Relaxed structures: Pnnm NiSb2(110) on I-42d CuGaTe2(110)

3 cells of NiSb2(110) on 2 of CuGaTe2(110), with [1-10] along [1-10]; the film is strained by +4.2% and +3.7% in the plane and −2.4% along its normal. The learned potential PET-MAD placed the film on the substrate, for up to three pairs of terminations. DFT then relaxed up to 6 Å on each side of the interface, with the rest of the substrate held and the rest of the film rigid, and the same atoms of each slab alone.

The interface (22 Cu, 22 Ga, 18 Ni, 36 Sb and 44 Te atoms), relaxed in r2SCAN+rVV10:
142
Lattice="4.9109 6.925 0 -9.7651 6.925 0 0 0 48" pbc="T T F"
Te -5.002 6.11 7.173
Te 2.336 6.11 7.173
Te -0.088 2.702 7.456
Te -2.515 9.627 7.456
Cu -5.235 3.822 8.148
Cu 2.103 3.822 8.148
Ga -2.907 7.133 8.118
Ga 4.431 7.133 8.118
Cu -5.907 6.836 9.468
Cu 1.431 6.836 9.468
Te -6.102 9.444 9.62
Te 1.236 9.444 9.62
Ga -1.241 3.525 9.654
Te -8.438 6.148 9.712
Te -1.1 6.148 9.712
Ga -3.668 10.45 9.654
Te -4.848 6.083 11.703
Te 2.49 6.083 11.703
Cu 0 0.014 11.762
Te -0.034 2.576 11.818
Cu -2.427 6.939 11.762
Te -2.461 9.501 11.818
Ga -7.308 10.366 11.767
Ga 0.03 10.366 11.767
Te -1.235 6.019 13.842
Te -3.662 12.944 13.842
Te -3.634 2.637 13.939
Cu -1.214 3.462 13.891
Ga -6.096 6.925 13.891
Ga 1.242 6.925 13.891
Te -6.061 9.562 13.939
Cu -3.641 10.387 13.891
Ga 0 0 16.013
Te 0.035 2.637 15.964
Cu -4.883 3.463 16.013
Cu 2.455 3.463 16.013
Ga -2.427 6.925 16.013
Te -2.392 9.562 15.964
Te -4.904 6.019 16.062
Te 2.434 6.02 16.062
Ga -1.214 3.462 18.136
Cu -6.096 6.925 18.136
Cu 1.242 6.925 18.136
Te -6.117 9.482 18.087
Te 1.221 9.482 18.087
Ga -3.641 10.387 18.136
Te -8.516 6.099 18.184
Te -1.178 6.099 18.184
Te -4.847 6.099 20.209
Te 2.491 6.099 20.209
Cu 0 0 20.258
Te -0.021 2.557 20.307
Ga -4.883 3.463 20.258
Ga 2.455 3.463 20.258
Cu -2.427 6.925 20.258
Te -2.448 9.482 20.307
Te -1.235 6.019 22.331
Te -3.662 12.944 22.331
Te -3.634 2.637 22.429
Cu -1.214 3.462 22.38
Ga -6.096 6.925 22.38
Ga 1.242 6.925 22.38
Te -6.061 9.562 22.429
Cu -3.641 10.387 22.38
Te 0.101 2.616 24.39
Te -2.352 9.575 24.432
Cu -4.862 3.484 24.501
Ga -2.433 6.936 24.52
Ga 4.899 6.906 24.529
Cu -7.273 10.416 24.495
Te -4.931 6.032 24.552
Te 2.403 6.023 24.55
Cu -6.304 7.067 26.433
Ga -1.224 3.397 26.511
Te 1.25 9.439 26.535
Cu 1.119 6.899 26.56
Te -6.045 9.58 26.566
Ga -3.556 10.346 26.65
Te -1.281 6.04 26.732
Te -3.727 13.019 26.792
Te 0.394 2.493 28.47
Te -5.286 6.031 28.535
Cu -2.852 7.027 28.539
Te 2.211 6.176 28.725
Te -2.07 9.428 28.656
Ga -4.241 3.531 28.926
Cu 4.661 6.945 28.931
Ga -6.644 10.667 28.946
Sb -0.618 4.093 30.61
Sb -3.607 6.289 30.91
Sb -6.997 8.52 30.856
Ni 0.146 1.51 30.988
Ni -3.154 3.734 31.031
Ni -6.227 6.079 30.993
Ni 1.02 6.131 30.989
Ni -2.244 8.435 31.04
Ni -5.58 10.577 31.098
Sb -4.029 12.687 31.15
Sb 2.497 8.209 31.472
Sb -0.81 10.512 31.607
Sb -0.704 7.076 32.542
Sb 2.496 4.798 32.551
Sb -4.019 9.35 32.598
Sb 0.849 2.444 33.236
Sb -2.392 4.672 33.318
Sb -5.658 7.001 33.307
Sb -4.062 12.769 34.157
Sb 2.478 8.13 34.351
Sb -0.785 10.456 34.438
Ni -7.466 7.954 34.841
Ni -0.917 3.339 34.886
Ni -4.175 5.647 34.89
Ni 3.148 5.634 34.851
Ni -0.118 7.937 34.85
Ni -3.382 10.269 34.856
Sb 0.569 5.463 35.387
Sb -2.686 7.771 35.387
Sb -5.941 10.08 35.387
Sb 0.57 2.011 36.514
Sb -2.685 4.319 36.514
Sb -5.94 6.627 36.514
Sb 3.845 6.626 37.139
Sb 0.59 8.934 37.139
Sb -2.665 11.243 37.139
Sb 0.579 5.469 38.436
Sb -2.676 7.777 38.436
Sb -5.931 10.085 38.436
Ni 1.224 2.933 38.726
Ni -2.031 5.242 38.726
Ni -5.286 7.55 38.726
Ni 2.105 7.619 38.661
Ni -1.15 9.927 38.661
Ni -4.406 12.236 38.661
Sb -1.323 2.79 39.327
Sb -4.578 5.098 39.327
Sb -7.833 7.407 39.327
Sb 3.662 6.368 40.291
Sb 0.407 8.676 40.291
Sb -2.848 10.984 40.291
Sb 1.984 3.994 40.851
Sb -1.271 6.302 40.851
Sb -4.526 8.611 40.851

The strained slab of Pnnm NiSb2(110) alone (18 Ni and 36 Sb atoms), relaxed in r2SCAN+rVV10:
54
Lattice="4.9109 6.925 0 -9.7651 6.925 0 0 0 24" pbc="T T F"
Sb -0.549 3.901 6.892
Sb -3.805 6.21 6.892
Sb -7.06 8.518 6.893
Ni 0.16 1.452 7.396
Ni -3.095 3.76 7.396
Ni 0.923 5.978 7.427
Ni -6.351 6.068 7.396
Ni -2.332 8.287 7.427
Ni -5.587 10.595 7.428
Sb 2.455 8.138 7.57
Sb -0.799 10.447 7.569
Sb -4.054 12.755 7.57
Sb 2.505 4.761 8.812
Sb -0.75 7.069 8.812
Sb -4.005 9.377 8.812
Sb 0.865 2.444 9.528
Sb -2.391 4.753 9.528
Sb -5.646 7.061 9.528
Sb 2.473 8.164 10.474
Sb -0.782 10.472 10.474
Sb -4.037 12.78 10.474
Ni -0.932 3.36 11.126
Ni -4.187 5.669 11.126
Ni 3.142 5.658 11.095
Ni -7.442 7.977 11.126
Ni -0.114 7.966 11.095
Ni -3.368 10.274 11.095
Sb 0.559 5.468 11.625
Sb -2.696 7.776 11.625
Sb -5.951 10.084 11.625
Sb 0.561 2.015 12.752
Sb -2.694 4.324 12.752
Sb -5.949 6.632 12.752
Sb 3.836 6.631 13.376
Sb 0.581 8.939 13.376
Sb -2.674 11.248 13.376
Sb 0.569 5.473 14.674
Sb -2.686 7.782 14.674
Sb -5.941 10.09 14.674
Ni 2.095 7.624 14.898
Ni -1.16 9.932 14.898
Ni -4.415 12.24 14.898
Ni 1.215 2.938 14.964
Ni -2.04 5.247 14.964
Ni -5.295 7.555 14.964
Sb -1.332 2.795 15.564
Sb -4.587 5.103 15.564
Sb -7.842 7.412 15.564
Sb 3.653 6.372 16.529
Sb 0.398 8.681 16.529
Sb -2.857 10.989 16.529
Sb 1.974 3.999 17.088
Sb -1.281 6.307 17.088
Sb -4.536 8.616 17.088

The interface (22 Cu, 22 Ga, 18 Ni, 36 Sb and 44 Te atoms), relaxed in r2SCAN+rVV10:
142
Lattice="4.9109 6.925 0 -9.7651 6.925 0 0 0 48" pbc="T T F"
Te -5.002 6.11 6.941
Te 2.336 6.11 6.941
Te -0.088 2.702 7.224
Te -2.515 9.627 7.224
Cu -5.235 3.822 7.915
Cu 2.103 3.822 7.915
Ga -2.907 7.133 7.885
Ga 4.431 7.133 7.885
Cu -5.907 6.836 9.236
Cu 1.431 6.836 9.236
Ga -1.241 3.525 9.421
Te -6.102 9.444 9.387
Te 1.236 9.444 9.387
Ga -3.668 10.45 9.421
Te -8.438 6.148 9.479
Te -1.1 6.148 9.479
Cu 0 0.014 11.53
Te -4.848 6.083 11.47
Te 2.49 6.083 11.47
Cu -2.427 6.939 11.53
Ga -7.308 10.366 11.534
Ga 0.03 10.366 11.534
Te -0.034 2.576 11.585
Te -2.461 9.501 11.585
Te -1.235 6.019 13.609
Te -3.662 12.944 13.609
Te -3.634 2.637 13.707
Cu -1.214 3.462 13.658
Ga -6.096 6.925 13.658
Ga 1.242 6.925 13.658
Te -6.061 9.562 13.707
Cu -3.641 10.387 13.658
Te 0.035 2.637 15.731
Te -2.392 9.562 15.731
Ga 0 0 15.78
Cu -4.883 3.463 15.78
Cu 2.455 3.463 15.78
Te -4.904 6.019 15.829
Te 2.434 6.02 15.829
Ga -2.427 6.925 15.78
Ga -1.214 3.462 17.903
Cu -6.096 6.925 17.903
Cu 1.242 6.925 17.903
Te -6.117 9.482 17.854
Te 1.221 9.482 17.854
Ga -3.641 10.387 17.903
Te -8.516 6.099 17.951
Te -1.178 6.099 17.951
Cu 0 0 20.025
Ga -4.883 3.463 20.025
Ga 2.455 3.463 20.025
Te -4.847 6.099 19.976
Te 2.491 6.099 19.976
Cu -2.427 6.925 20.025
Te -0.021 2.557 20.074
Te -2.448 9.482 20.074
Cu -1.214 3.462 22.148
Te -1.235 6.019 22.099
Ga -6.096 6.925 22.148
Ga 1.242 6.925 22.148
Cu -3.641 10.387 22.148
Te -3.662 12.944 22.099
Te -3.634 2.637 22.196
Te -6.061 9.562 22.196
Te 0.055 2.67 24.183
Te -2.365 9.548 24.157
Ga 0.012 0.044 24.264
Cu -4.872 3.47 24.254
Te 2.45 6.008 24.308
Ga -2.436 6.909 24.3
Cu -7.293 10.377 24.282
Te -4.913 6.006 24.357
Ga -3.776 10.412 26.195
Te -3.623 2.61 26.306
Cu 1.175 6.995 26.277
Te -6.149 9.358 26.326
Ga -1.134 3.474 26.387
Te -8.496 6.096 26.431
Te -1.222 6.127 26.537
Cu -6.006 6.819 26.559
Cu 4.478 7.031 28.055
Te -2.381 9.512 28.197
Te 2.23 5.827 28.331
Ga -4.709 3.534 28.546
Te -0.029 2.565 28.577
Cu -2.568 6.985 28.606
Ga -7.155 10.16 28.668
Te -5.004 6.184 28.865
Sb 0.44 8.471 30.363
Sb 4.041 6.667 30.615
Sb -2.519 11.254 30.606
Sb -5.996 9.761 31.116
Sb -2.454 7.482 31.219
Sb 0.611 5.218 31.37
Ni -5.16 7.299 31.689
Ni 1.28 2.752 31.911
Ni -4.562 11.815 31.92
Ni -1.889 5.109 31.956
Ni 2.106 7.427 32.001
Ni -1.119 9.695 31.99
Sb -7.783 7.17 32.171
Sb -1.303 2.631 32.298
Sb -4.437 4.845 32.29
Sb 0.343 8.356 33.549
Sb -2.979 10.527 33.537
Sb 3.531 5.96 33.559
Sb -4.597 8.173 34.036
Sb 1.902 3.647 34.122
Sb -1.259 6.021 34.129
Sb -7.847 7.092 35.126
Sb -1.333 2.503 35.204
Sb -4.58 4.809 35.19
Ni 0.172 4.614 35.754
Ni -3.083 6.922 35.754
Ni 4.252 6.922 35.754
Ni -6.338 9.23 35.754
Ni 0.997 9.23 35.754
Ni -2.258 11.539 35.754
Sb 1.678 6.741 36.361
Sb -1.577 9.05 36.361
Sb -4.832 11.358 36.361
Sb 1.658 3.264 37.373
Sb -1.597 5.572 37.373
Sb -4.852 7.88 37.373
Sb 0.023 0.953 38
Sb -3.232 3.261 38
Sb -6.488 5.569 38
Sb 1.711 6.778 39.26
Sb -1.544 9.086 39.26
Sb -4.799 11.394 39.26
Ni -1.7 1.972 39.547
Ni -4.955 4.28 39.547
Ni 2.385 4.277 39.495
Ni -8.21 6.589 39.547
Ni -0.87 6.586 39.495
Ni -4.125 8.894 39.495
Sb -0.197 4.076 40.2
Sb -3.452 6.384 40.2
Sb -6.707 8.693 40.2
Sb 0.118 1.088 41.119
Sb -3.138 3.396 41.119
Sb -6.393 5.705 41.119

The strained slab of Pnnm NiSb2(110) alone (18 Ni and 36 Sb atoms), relaxed in r2SCAN+rVV10:
54
Lattice="4.9109 6.925 0 -9.7651 6.925 0 0 0 24" pbc="T T F"
Sb 3.682 6.064 6.652
Sb 0.381 8.409 6.652
Sb -2.072 11.798 7.15
Sb 0.619 5.245 7.463
Sb -2.297 7.484 7.459
Sb -6.068 10.157 7.46
Ni 1.266 2.838 8.231
Ni -1.866 5.059 8.231
Ni 2.081 7.306 8.216
Ni -5.633 6.777 8.33
Ni -1.087 9.648 8.316
Ni -4.427 12.016 8.315
Sb -1.315 2.518 8.517
Sb -4.343 4.654 8.626
Sb -8.064 7.291 8.626
Sb 3.54 6.02 9.81
Sb 0.383 8.258 9.81
Sb -3.007 10.479 9.78
Sb -4.68 8.12 10.298
Sb 1.967 3.686 10.405
Sb -1.297 6.001 10.405
Sb -1.342 2.481 11.425
Sb -4.599 4.786 11.497
Sb -7.854 7.095 11.497
Ni 0.162 4.6 12.029
Ni -3.093 6.908 12.029
Ni 4.242 6.908 12.029
Ni -6.348 9.216 12.029
Ni 0.987 9.216 12.029
Ni -2.268 11.525 12.029
Sb 1.668 6.727 12.637
Sb -1.586 9.036 12.637
Sb -4.841 11.344 12.637
Sb 1.648 3.25 13.648
Sb -1.607 5.558 13.648
Sb -4.862 7.866 13.648
Sb 0.013 0.939 14.276
Sb -3.242 3.247 14.276
Sb -6.497 5.555 14.276
Sb 1.701 6.764 15.535
Sb -1.554 9.072 15.535
Sb -4.809 11.38 15.535
Ni -1.71 1.958 15.822
Ni -4.965 4.266 15.822
Ni 2.375 4.263 15.77
Ni -8.22 6.575 15.822
Ni -0.88 6.572 15.77
Ni -4.135 8.88 15.77
Sb -0.207 4.062 16.476
Sb -3.462 6.37 16.476
Sb -6.717 8.679 16.476
Sb 0.108 1.074 17.394
Sb -3.147 3.382 17.394
Sb -6.402 5.691 17.394

The interface (22 Cu, 22 Ga, 18 Ni, 36 Sb and 44 Te atoms), relaxed in r2SCAN+rVV10:
142
Lattice="4.9109 6.925 0 -9.7651 6.925 0 0 0 48" pbc="T T F"
Te -5.002 6.11 7.09
Te 2.336 6.11 7.09
Te -0.088 2.702 7.373
Te -2.515 9.627 7.373
Ga -2.907 7.133 8.035
Ga 4.431 7.133 8.035
Cu -5.235 3.822 8.064
Cu 2.103 3.822 8.064
Cu -5.907 6.836 9.385
Cu 1.431 6.836 9.385
Te -6.102 9.444 9.537
Te 1.236 9.444 9.537
Ga -1.241 3.525 9.571
Te -8.438 6.148 9.629
Te -1.1 6.148 9.629
Ga -3.668 10.45 9.571
Te -4.848 6.083 11.62
Te 2.49 6.083 11.62
Cu 0 0.014 11.679
Te -0.034 2.576 11.734
Cu -2.427 6.939 11.679
Te -2.461 9.501 11.734
Ga -7.308 10.366 11.684
Ga 0.03 10.366 11.684
Cu -1.214 3.462 13.807
Te -1.235 6.019 13.759
Ga -6.096 6.925 13.807
Ga 1.242 6.925 13.807
Cu -3.641 10.387 13.807
Te -3.662 12.944 13.759
Te -3.634 2.637 13.856
Te -6.061 9.562 13.856
Ga 0 0 15.93
Te 0.035 2.637 15.881
Cu -4.883 3.463 15.93
Cu 2.455 3.463 15.93
Ga -2.427 6.925 15.93
Te -2.392 9.562 15.881
Te -4.904 6.019 15.979
Te 2.434 6.02 15.979
Te -6.117 9.482 18.003
Te 1.221 9.482 18.003
Ga -1.214 3.462 18.052
Te -8.516 6.099 18.101
Te -1.178 6.099 18.101
Cu -6.096 6.925 18.052
Cu 1.242 6.925 18.052
Ga -3.641 10.387 18.052
Te -4.847 6.099 20.126
Te 2.491 6.099 20.126
Cu 0 0 20.175
Te -0.021 2.557 20.224
Ga -4.883 3.463 20.175
Ga 2.455 3.463 20.175
Cu -2.427 6.925 20.175
Te -2.448 9.482 20.224
Te -1.235 6.019 22.248
Te -3.662 12.944 22.248
Te -3.634 2.637 22.346
Cu -1.214 3.462 22.297
Ga -6.096 6.925 22.297
Ga 1.242 6.925 22.297
Te -6.061 9.562 22.346
Cu -3.641 10.387 22.297
Te 0.12 2.599 24.288
Cu -0.065 10.429 24.343
Ga -2.439 6.981 24.407
Te -2.468 9.602 24.406
Te 2.47 5.964 24.47
Te -4.926 6.052 24.471
Cu -7.223 10.335 24.506
Ga -4.825 13.809 24.453
Ga -1.314 3.511 26.26
Te 1.198 9.418 26.303
Te -1.152 6.112 26.531
Cu 1.29 6.895 26.518
Cu -6.128 6.982 26.542
Te -8.517 6.065 26.674
Te -6.132 9.535 26.7
Ga -3.58 10.294 26.735
Cu 4.536 7.082 28.336
Te -4.661 5.975 28.367
Te -0.258 2.729 28.465
Ga -4.675 3.358 28.592
Ga 2.251 3.683 28.752
Cu -2.227 6.737 28.8
Te 2.203 6.298 28.88
Te -2.235 9.36 28.858
Sb -2.95 2.941 30.608
Sb -9.041 7.152 30.647
Sb -6.486 5.638 30.788
Sb -1.459 5.426 31.015
Sb 1.974 2.816 31.281
Sb -4.587 7.758 31.361
Sb 1.964 6.405 32.115
Sb -1.26 8.759 32.285
Sb -4.53 11.079 32.4
Ni 0.394 4.324 32.691
Ni -2.821 6.634 32.84
Ni 4.512 6.624 32.827
Ni 1.289 8.858 32.788
Ni -1.942 11.211 32.892
Ni -6.077 9.034 33.002
Sb -4.271 4.459 33.231
Sb -1.048 2.168 33.303
Sb -7.565 6.858 33.382
Sb -1.058 5.636 34.385
Sb 2.12 3.446 34.473
Sb -4.295 7.973 34.456
Sb 3.848 5.693 35.047
Sb 0.566 7.978 35.015
Sb -2.664 10.294 35.082
Sb -1.029 2.247 36.206
Sb -4.284 4.555 36.206
Sb -7.539 6.863 36.206
Ni 1.549 2.438 36.728
Ni -1.706 4.746 36.728
Ni -4.961 7.054 36.728
Ni 2.369 7.051 36.702
Ni -0.886 9.359 36.702
Ni -4.141 11.667 36.702
Sb 0.873 4.936 37.359
Sb -2.382 7.244 37.359
Sb -5.637 9.552 37.359
Sb 4.171 6.143 38.312
Sb 0.916 8.451 38.312
Sb -2.339 10.76 38.312
Sb 0.901 1.522 38.992
Sb -2.353 3.831 38.992
Sb -5.609 6.139 38.992
Sb 0.866 4.922 40.248
Sb -2.389 7.23 40.248
Sb -5.644 9.539 40.248
Ni -0.675 2.749 40.397
Ni -3.931 5.057 40.397
Ni -7.186 7.365 40.397
Ni 3.484 5.164 40.467
Ni 0.229 7.473 40.467
Ni -3.026 9.781 40.467
Sb 2.775 7.613 40.932
Sb -0.48 9.921 40.932
Sb -3.735 12.23 40.932

The strained slab of Pnnm NiSb2(110) alone (18 Ni and 36 Sb atoms), relaxed in r2SCAN+rVV10:
54
Lattice="4.9109 6.925 0 -9.7651 6.925 0 0 0 24" pbc="T T F"
Sb -6.56 5.614 6.855
Sb -9.074 7.391 6.854
Sb -2.52 2.876 7.037
Sb 2.059 3.054 7.501
Sb -1.213 5.469 7.507
Sb -4.541 7.71 7.506
Sb 1.977 6.502 8.507
Sb -1.319 8.772 8.498
Sb -4.523 11.108 8.581
Ni 4.569 6.633 9.047
Ni 1.189 8.972 9.048
Ni -1.953 11.265 9.035
Ni 0.502 4.351 9.106
Ni -2.829 6.643 9.113
Ni -6.01 9.006 9.167
Sb -0.954 2.179 9.387
Sb -4.315 4.524 9.475
Sb -7.518 6.861 9.456
Sb -1.059 5.641 10.65
Sb 2.23 3.396 10.689
Sb -4.269 7.997 10.692
Sb 0.574 7.975 11.239
Sb 3.872 5.71 11.265
Sb -2.643 10.338 11.258
Sb -1.037 2.245 12.419
Sb -4.292 4.553 12.419
Sb -7.547 6.862 12.419
Ni 1.541 2.436 12.941
Ni -1.714 4.744 12.941
Ni 2.361 7.049 12.915
Ni -4.969 7.053 12.941
Ni -0.894 9.357 12.915
Ni -4.149 11.666 12.915
Sb 0.865 4.934 13.572
Sb -2.39 7.242 13.572
Sb -5.645 9.551 13.572
Sb 4.163 6.142 14.524
Sb 0.908 8.45 14.524
Sb -2.347 10.758 14.524
Sb 0.894 1.521 15.204
Sb -2.361 3.829 15.204
Sb -5.616 6.137 15.204
Sb 0.858 4.92 16.46
Sb -2.397 7.229 16.46
Sb -5.652 9.537 16.46
Ni -0.683 2.747 16.61
Ni -3.939 5.056 16.61
Ni -7.194 7.364 16.61
Ni 3.476 5.163 16.68
Ni 0.221 7.471 16.68
Ni -3.034 9.779 16.68
Sb 2.767 7.612 17.145
Sb -0.488 9.92 17.145
Sb -3.743 12.228 17.145
